Relaxed point defects in ScInN2 (R-3m)

Each is one defect in a periodic cell, named by the atoms that it adds and removes. Nearby atoms may have rearranged, and its site needn't be the most stable one. Unless it was free, the lattice is the bulk crystal's, which may come from another functional.

Sc in place of one N atom (In15N29Sc16, charge -1, atomic moments summing to 1 μB), loosely relaxed in r2SCAN:
60
Lattice="4.8875 6.5842 5.2182 -3.2583 7.5248 -5.2182 -4.8875 6.5842 5.2182" pbc="T T T"
In -1.745 6.67 -2.47
In -3.251 9.319 -2.507
N -1.579 4.542 -1.25
N -4.99 10.496 -1.245
N -1.507 10.486 -1.249
Sc -3.347 7.559 -0.131
Sc -1.293 8.691 -0.09
Sc -0.021 5.652 -0.043
Sc -3.259 11.28 -0.044
Sc -6.549 11.389 -0.007
Sc 0.045 11.397 0.007
Sc -8.127 14.123 0.014
Sc -4.9 14.084 0.015
Sc -1.615 14.096 -0.006
N -1.69 6.61 1.147
N -6.47 15.088 1.139
N 1.626 6.572 1.233
N -3.244 9.381 1.176
N 1.646 12.261 1.172
N -3.263 15.034 1.211
N -0.021 15.04 1.161
N 0.007 3.738 1.256
N 0.07 9.455 1.272
N -4.904 12.25 1.269
N -1.611 12.248 1.269
In -4.866 16.017 2.549
In -1.622 4.699 2.578
In 1.635 4.708 2.58
In 0.009 7.501 2.591
In 1.638 10.341 2.571
In -4.878 10.363 2.587
In -1.632 10.352 2.581
In -3.265 13.165 2.578
In -1.647 15.983 2.562
In -3.25 7.509 2.671
In 0.088 13.232 2.712
N -0.007 5.628 3.933
N -3.258 5.655 3.93
N 3.28 5.671 3.937
N -1.628 8.432 3.917
N 1.632 8.421 3.941
N -4.871 8.454 3.922
N -3.258 11.279 3.936
N -3.263 16.949 3.942
N -0.042 11.101 3.974
N -4.767 14.13 3.962
N -1.773 14.136 3.962
Sc 1.632 11.792 5.137
Sc -0.317 15.281 5.139
Sc -0.046 9.3 5.158
Sc 3.319 9.3 5.206
Sc -3.26 9.411 5.225
Sc -1.6 12.237 5.171
Sc -3.253 15.069 5.187
N -1.619 10.359 6.427
N 0.026 13.162 6.409
N 1.631 10.244 6.471
N -1.674 16.039 6.474
In -0.003 11.281 7.81
In -1.633 14.092 7.815

Sc in place of one N atom (In15N29Sc16, charge -3, atomic moments summing to 2.8 μB), loosely relaxed in r2SCAN:
60
Lattice="4.8875 6.5842 5.2182 -3.2583 7.5248 -5.2182 -4.8875 6.5842 5.2182" pbc="T T T"
In -1.72 6.652 -2.48
In -3.248 9.306 -2.486
N -5.011 10.518 -1.253
N -1.493 10.516 -1.275
N -1.556 4.495 -1.244
Sc -1.246 8.716 -0.174
Sc -3.251 7.522 -0.134
Sc 0.009 0.017 0.011
Sc -0.037 5.663 -0.045
Sc -3.257 11.264 -0.048
Sc -6.567 11.385 0.001
Sc 0.048 11.392 0.011
Sc -4.906 14.088 0.009
Sc -1.612 14.091 -0.004
N -6.474 15.087 1.136
N -1.643 6.59 1.205
N 1.633 6.58 1.234
N -3.256 9.393 1.202
N 1.634 12.26 1.159
N -3.268 15.025 1.215
N -0.031 15.028 1.152
N 0.007 3.731 1.255
N 0.065 9.467 1.311
N -1.624 12.242 1.256
N -4.906 12.252 1.266
In -4.859 16.021 2.537
In -1.625 4.71 2.57
In 1.63 4.722 2.566
In -0.009 7.506 2.584
In -4.869 10.344 2.576
In -1.645 10.34 2.57
In 1.636 10.328 2.579
In -3.258 13.146 2.576
In -1.663 15.982 2.561
In -3.259 7.522 2.673
In 0.111 13.238 2.736
N -0.007 5.629 3.946
N -3.265 5.668 3.942
N 3.27 5.676 3.932
N -4.867 8.448 3.949
N -1.636 8.427 3.936
N 1.615 8.401 3.949
N -3.257 11.276 3.95
N -1.795 14.153 3.944
N -3.271 16.97 3.943
N -0.066 11.07 3.96
N -4.718 14.14 3.952
Sc -0.371 15.304 5.048
Sc 1.629 11.752 5.052
Sc -0.03 9.307 5.165
Sc 3.307 9.299 5.221
Sc -3.266 9.413 5.227
Sc -1.576 12.256 5.17
Sc -3.262 15.098 5.207
N -1.622 10.358 6.428
N 0.01 13.175 6.429
N 1.612 10.245 6.531
N -1.677 16.04 6.541
In -0.001 11.3 7.805
In -1.621 14.102 7.808

Sc in place of one N atom (In15N29Sc16, charge -5, atomic moments summing to 0.9 μB), loosely relaxed in r2SCAN:
60
Lattice="4.8875 6.5842 5.2182 -3.2583 7.5248 -5.2182 -4.8875 6.5842 5.2182" pbc="T T T"
In -1.726 6.645 -2.473
In -3.249 9.289 -2.48
N -5.024 10.502 -1.258
N -1.467 10.488 -1.275
N -1.54 4.504 -1.236
Sc -3.29 7.525 -0.152
Sc -1.208 8.676 -0.161
Sc -0.048 5.687 -0.052
Sc -3.256 11.218 -0.068
Sc 0.047 11.368 0.014
Sc -4.907 14.083 0.01
Sc -1.614 14.084 -0.002
N 1.632 12.257 1.143
N -0.027 15.033 1.136
N -6.472 15.09 1.12
N -1.648 6.608 1.209
N 1.63 6.572 1.247
N -3.242 9.373 1.198
N -1.637 12.238 1.233
N -3.265 15.022 1.214
N 0.009 3.736 1.252
N 0.072 9.485 1.348
N -4.899 12.25 1.253
In -4.863 16.015 2.537
In -1.62 4.708 2.576
In 1.632 4.715 2.562
In -0.001 7.511 2.586
In -4.863 10.345 2.571
In -1.638 10.343 2.567
In 1.64 10.346 2.604
In -3.26 13.137 2.563
In -1.662 15.985 2.565
In -3.254 7.529 2.672
In 0.108 13.231 2.721
N -0.004 5.622 3.95
N -3.26 5.672 3.937
N 3.258 5.674 3.931
N -1.633 8.427 3.935
N -3.257 11.27 3.937
N -4.709 14.15 3.927
N -1.814 14.156 3.919
N -3.273 16.992 3.915
N -4.859 8.449 3.953
N 1.609 8.402 3.96
N -0.062 11.059 3.98
Sc -0.433 15.277 5.045
Sc 1.634 11.786 5.056
Sc -1.546 12.281 5.145
Sc -4.876 6.6 5.225
Sc -0.023 9.324 5.18
Sc 3.3 9.32 5.221
Sc -3.269 9.427 5.222
Sc -3.253 15.128 5.201
Sc -1.682 17.939 5.222
N -1.629 10.357 6.431
N 1.616 10.26 6.544
N -0.001 13.187 6.468
N -1.672 16.044 6.603
In -0.008 11.307 7.81
In -1.631 14.104 7.818

In in place of one N atom (In16N29Sc15, charge +2, atomic moments summing to 1.5 μB), loosely relaxed in r2SCAN:
60
Lattice="4.8875 6.5842 5.2182 -3.2583 7.5248 -5.2182 -4.8875 6.5842 5.2182" pbc="T T T"
In -3.243 9.624 -2.842
In -3.257 7.551 -1.332
N -1.652 4.737 -1.247
N -4.889 10.296 -1.241
N -1.607 10.324 -1.242
Sc 0.021 11.315 -0.057
Sc -0.02 5.666 -0.004
Sc -3.247 11.238 -0.025
Sc -1.407 8.574 0.209
N 0.002 3.836 1.192
N -3.256 9.379 1.242
N -4.833 12.191 1.193
N -1.672 12.193 1.207
N 1.641 12.24 1.248
N -3.26 15.034 1.245
N -6.464 15.074 1.16
N -0.031 15.076 1.159
N -1.62 6.589 1.275
N 1.637 6.61 1.257
N 0.054 9.464 1.305
In -6.299 13.086 2.421
In -0.206 13.075 2.447
In -1.613 4.72 2.649
In 1.654 4.735 2.59
In -3.26 7.514 2.597
In 0.033 7.511 2.636
In -4.865 10.344 2.64
In -1.64 10.34 2.645
In 1.622 10.402 2.646
In -3.258 13.176 2.61
In -4.899 15.98 2.611
In -1.613 15.959 2.625
N -3.255 11.299 3.945
N -3.259 5.63 3.968
N 0.015 5.618 3.952
N 3.257 5.633 3.984
N -4.89 8.468 3.964
N -1.613 8.461 3.956
N 1.617 8.463 3.975
N 0.002 11.28 4.002
N -4.855 14.118 3.989
N -1.677 14.116 4.001
N -3.258 16.931 3.979
Sc -4.879 6.609 5.216
Sc -1.609 6.596 5.168
Sc 1.603 6.593 5.189
Sc -3.219 9.423 5.168
Sc -0.03 9.362 5.232
Sc 3.243 9.367 5.157
Sc -1.615 12.241 5.224
Sc -3.26 15.038 5.206
Sc -1.655 17.896 5.161
Sc 1.617 12.001 5.447
Sc -0.224 15.149 5.434
N -1.632 10.348 6.466
N 1.637 10.281 6.527
N -0.012 13.166 6.499
N -1.673 16.044 6.524
In -0.032 11.269 7.858
In -1.655 14.091 7.87

In in place of one N atom (In16N29Sc15, charge +4), loosely relaxed in r2SCAN:
60
Lattice="4.8875 6.5842 5.2182 -3.2583 7.5248 -5.2182 -4.8875 6.5842 5.2182" pbc="T T T"
In -3.249 9.631 -2.827
N -1.658 4.733 -1.259
N -4.881 10.282 -1.265
N -1.633 10.282 -1.264
In -3.249 7.584 -1.11
Sc 0.032 11.34 -0.081
Sc -0.03 5.67 -0.02
Sc -3.253 11.236 -0.038
Sc -1.326 8.645 0.225
N -0.005 3.838 1.178
N -1.677 6.62 1.167
N 1.637 6.618 1.232
N -3.258 9.346 1.171
N -4.848 12.189 1.182
N -1.669 12.187 1.188
N 1.629 12.247 1.243
N -6.521 15.045 1.242
N -3.266 15.024 1.23
N 0.076 9.474 1.32
N 0.016 15.04 1.251
In -6.344 13.063 2.417
In -0.168 13.058 2.425
In -1.618 4.722 2.629
In 1.651 4.736 2.559
In -3.261 7.516 2.566
In 0.036 7.508 2.631
In -4.866 10.352 2.638
In -1.641 10.351 2.644
In 1.626 10.386 2.646
In -3.263 13.167 2.582
In -4.9 15.982 2.59
In -1.619 15.952 2.616
N -3.262 5.634 3.941
N 0.005 5.624 3.925
N -4.892 8.462 3.947
N -1.621 8.458 3.943
N -3.255 11.3 3.921
N 3.258 5.633 3.955
N 1.629 8.449 3.988
N 0.027 11.318 3.969
N -4.914 14.131 3.975
N -1.608 14.122 3.979
N -3.265 16.923 3.968
Sc -1.671 17.915 5.145
Sc -4.868 6.606 5.196
Sc -1.618 6.581 5.162
Sc 1.593 6.573 5.183
Sc -0.041 9.324 5.222
Sc 3.264 9.34 5.151
Sc -3.227 9.44 5.16
Sc -1.597 12.246 5.209
Sc -3.257 15.026 5.172
Sc 1.622 11.893 5.416
Sc -0.295 15.22 5.446
N -1.629 10.352 6.443
N 0.04 13.198 6.396
N 1.641 10.254 6.522
N -1.703 16.063 6.528
In -0.032 11.265 7.835
In -1.659 14.087 7.857

In in place of one N atom (In16N29Sc15, charge -2), loosely relaxed in r2SCAN:
60
Lattice="4.8875 6.5842 5.2182 -3.2583 7.5248 -5.2182 -4.8875 6.5842 5.2182" pbc="T T T"
Sc -3.251 7.529 -5.184
In -1.472 6.494 -2.76
In -3.251 9.606 -2.736
In -3.258 7.519 -1.389
N -1.576 4.589 -1.209
N -4.953 10.447 -1.218
N -1.559 10.444 -1.229
Sc -0.014 5.657 -0.014
Sc -3.258 11.28 -0.022
Sc 0.033 11.301 -0.037
Sc -1.484 8.558 0.13
N 1.633 12.161 1.06
N -6.407 15.113 1.057
N -0.1 15.08 1.061
N 0.011 3.804 1.233
N -4.845 12.224 1.237
N -1.67 12.218 1.245
N -1.595 6.573 1.3
N 1.639 6.595 1.276
N -3.254 9.448 1.31
N 0.036 9.462 1.302
N -3.264 15.027 1.255
In -0.155 13.086 2.454
In -1.632 4.729 2.645
In 1.66 4.737 2.606
In -3.265 7.512 2.584
In 0.023 7.522 2.623
In -4.865 10.335 2.647
In -1.639 10.336 2.646
In 1.626 10.407 2.641
In -3.257 13.19 2.634
In -4.917 15.963 2.623
In -1.598 15.954 2.631
N -1.613 8.448 3.939
N 1.6 8.456 3.947
N -3.261 16.907 3.936
N 0.007 5.624 3.955
N -3.267 5.655 3.951
N 3.258 5.656 3.974
N -4.87 8.453 3.961
N -0.054 11.152 4.037
N -3.25 11.308 3.975
N -4.781 14.12 4.041
N -1.732 14.127 4.035
Sc -1.626 6.613 5.176
Sc 1.62 6.607 5.188
Sc -3.226 9.389 5.183
Sc -0.018 9.374 5.245
Sc 3.25 9.36 5.183
Sc -1.61 12.239 5.212
Sc -3.254 15.052 5.238
Sc -1.667 17.885 5.175
Sc 1.626 12.052 5.354
Sc -0.141 15.138 5.354
N -1.63 10.348 6.477
N 1.628 10.283 6.516
N -0.03 13.149 6.521
N -1.661 16.037 6.531
In -0.023 11.27 7.859
In -1.638 14.104 7.864

In in place of one N atom (In16N29Sc15, charge +3, atomic moments summing to 0.8 μB), loosely relaxed in r2SCAN:
60
Lattice="4.8875 6.5842 5.2182 -3.2583 7.5248 -5.2182 -4.8875 6.5842 5.2182" pbc="T T T"
In -3.215 9.648 -2.822
N -1.672 4.737 -1.252
In -3.23 7.543 -1.272
N -4.871 10.278 -1.262
N -1.6 10.342 -1.263
Sc 0.026 11.341 -0.066
Sc -0.042 5.673 -0.027
Sc -3.252 11.238 -0.035
Sc -1.361 8.629 0.176
N -0.008 3.845 1.181
N -1.681 6.617 1.173
N 1.626 6.613 1.245
N -3.256 9.356 1.185
N -4.838 12.188 1.178
N -1.672 12.19 1.195
N -3.258 15.029 1.231
N -6.486 15.078 1.183
N 0.062 9.467 1.3
N 1.636 12.251 1.262
N 0.022 15.05 1.254
In -6.301 13.089 2.406
In -0.206 13.043 2.471
In -1.621 4.723 2.624
In 1.655 4.746 2.573
In -3.265 7.51 2.569
In 0.03 7.515 2.619
In -4.872 10.342 2.629
In -1.651 10.331 2.632
In 1.625 10.389 2.64
In -3.26 13.172 2.594
In -4.885 15.988 2.593
In -1.612 15.955 2.621
N 0.007 5.629 3.928
N -1.621 8.452 3.935
N -3.265 11.293 3.921
N -3.256 5.627 3.952
N 3.26 5.643 3.98
N -4.894 8.466 3.955
N 1.63 8.451 3.987
N -0.014 11.259 3.987
N -4.858 14.13 3.973
N -1.66 14.107 3.985
N -3.254 16.934 3.973
Sc -4.867 6.61 5.214
Sc -1.614 6.591 5.152
Sc 1.598 6.58 5.188
Sc -0.04 9.339 5.215
Sc -3.228 9.429 5.154
Sc 3.258 9.357 5.158
Sc -1.627 12.232 5.219
Sc -3.252 15.033 5.187
Sc -1.658 17.897 5.153
Sc 1.577 11.936 5.418
Sc -0.248 15.158 5.427
N -1.634 10.349 6.453
N 1.637 10.269 6.518
N -0.007 13.166 6.463
N -1.681 16.048 6.518
In -0.036 11.27 7.851
In -1.657 14.089 7.862

In in place of one N atom (In16N29Sc15, charge +1, atomic moments summing to 2.3 μB), loosely relaxed in r2SCAN:
60
Lattice="4.8875 6.5842 5.2182 -3.2583 7.5248 -5.2182 -4.8875 6.5842 5.2182" pbc="T T T"
In -3.25 9.634 -2.78
In -3.259 7.528 -1.353
N -1.617 4.661 -1.232
N -4.919 10.373 -1.236
N -1.592 10.374 -1.242
Sc 0.028 11.31 -0.059
Sc 0.008 0.013 0.008
Sc -0.018 5.663 -0.007
Sc -3.253 11.266 -0.022
Sc -1.438 8.586 0.188
N 0.005 3.829 1.21
N -4.837 12.205 1.209
N -1.676 12.2 1.215
N 1.632 12.2 1.166
N -3.262 15.032 1.247
N -6.465 15.083 1.158
N -0.039 15.067 1.163
N -1.624 6.59 1.266
N 1.638 6.608 1.258
N -3.257 9.413 1.274
N 0.045 9.457 1.301
In -6.332 13.057 2.431
In -0.181 13.054 2.436
In -1.624 4.732 2.648
In 1.659 4.741 2.595
In -3.263 7.514 2.596
In 0.028 7.516 2.63
In 1.625 10.389 2.641
In -3.259 13.183 2.617
In -4.905 15.975 2.614
In -1.607 15.959 2.626
In -4.861 10.339 2.65
In -1.646 10.336 2.65
N -3.264 5.644 3.963
N 0.01 5.63 3.954
N 3.26 5.646 3.977
N -4.882 8.459 3.968
N -1.617 8.455 3.958
N 1.617 8.455 3.972
N -0.014 11.235 4.005
N -3.252 11.305 3.96
N -4.849 14.123 4.005
N -1.665 14.12 4.004
N -3.261 16.918 3.959
Sc -1.619 6.602 5.178
Sc 1.607 6.599 5.191
Sc -3.226 9.414 5.184
Sc -0.028 9.363 5.233
Sc 3.256 9.362 5.167
Sc -1.607 12.243 5.219
Sc -3.254 15.039 5.209
Sc -1.663 17.892 5.159
Sc 1.626 11.998 5.409
Sc -0.184 15.171 5.416
N 1.635 10.282 6.517
N -1.629 10.351 6.467
N -0.004 13.167 6.489
N -1.672 16.04 6.522
In -0.028 11.271 7.853
In -1.646 14.097 7.863

In in place of one N atom (In16N29Sc15, charge -1, atomic moments summing to 0.8 μB), loosely relaxed in r2SCAN:
60
Lattice="4.8875 6.5842 5.2182 -3.2583 7.5248 -5.2182 -4.8875 6.5842 5.2182" pbc="T T T"
Sc -3.252 7.535 -5.168
In -1.429 6.483 -2.722
In -3.243 9.643 -2.713
In -3.262 7.523 -1.416
N -1.577 4.588 -1.214
N -4.962 10.453 -1.213
N -1.55 10.451 -1.225
Sc -0.007 5.647 -0.009
Sc -3.257 11.288 -0.022
Sc 0.032 11.314 -0.034
Sc -1.46 8.564 0.109
N 1.627 12.196 1.14
N -6.423 15.104 1.088
N -0.081 15.064 1.108
N 0.009 3.812 1.231
N -4.843 12.216 1.234
N -1.678 12.207 1.237
N -1.618 6.582 1.263
N 1.641 6.594 1.273
N -3.26 9.413 1.263
N 0.03 9.45 1.287
N -3.264 15.033 1.252
In -0.204 13.059 2.494
In -1.639 4.737 2.643
In 1.667 4.745 2.608
In -3.268 7.506 2.586
In 0.021 7.519 2.62
In -4.863 10.322 2.641
In -1.649 10.315 2.634
In 1.626 10.395 2.638
In -3.259 13.188 2.625
In -4.907 15.977 2.617
In -1.6 15.964 2.63
N -1.619 8.445 3.939
N 0.005 5.632 3.95
N -3.27 5.655 3.957
N 3.265 5.66 3.978
N -4.871 8.452 3.962
N 1.607 8.452 3.955
N -0.051 11.162 4.011
N -3.25 11.298 3.961
N -4.777 14.119 4.03
N -1.727 14.122 4.019
N -3.261 16.922 3.954
Sc -1.628 6.612 5.181
Sc 1.619 6.609 5.193
Sc -3.229 9.387 5.186
Sc -0.02 9.373 5.237
Sc 3.257 9.356 5.183
Sc -1.614 12.234 5.218
Sc -3.25 15.052 5.23
Sc -1.665 17.9 5.181
Sc 1.63 12.027 5.353
Sc -0.157 15.155 5.351
N 1.629 10.283 6.509
N -1.627 10.352 6.47
N -0.014 13.157 6.493
N -1.662 16.033 6.52
In -0.021 11.274 7.857
In -1.636 14.1 7.862
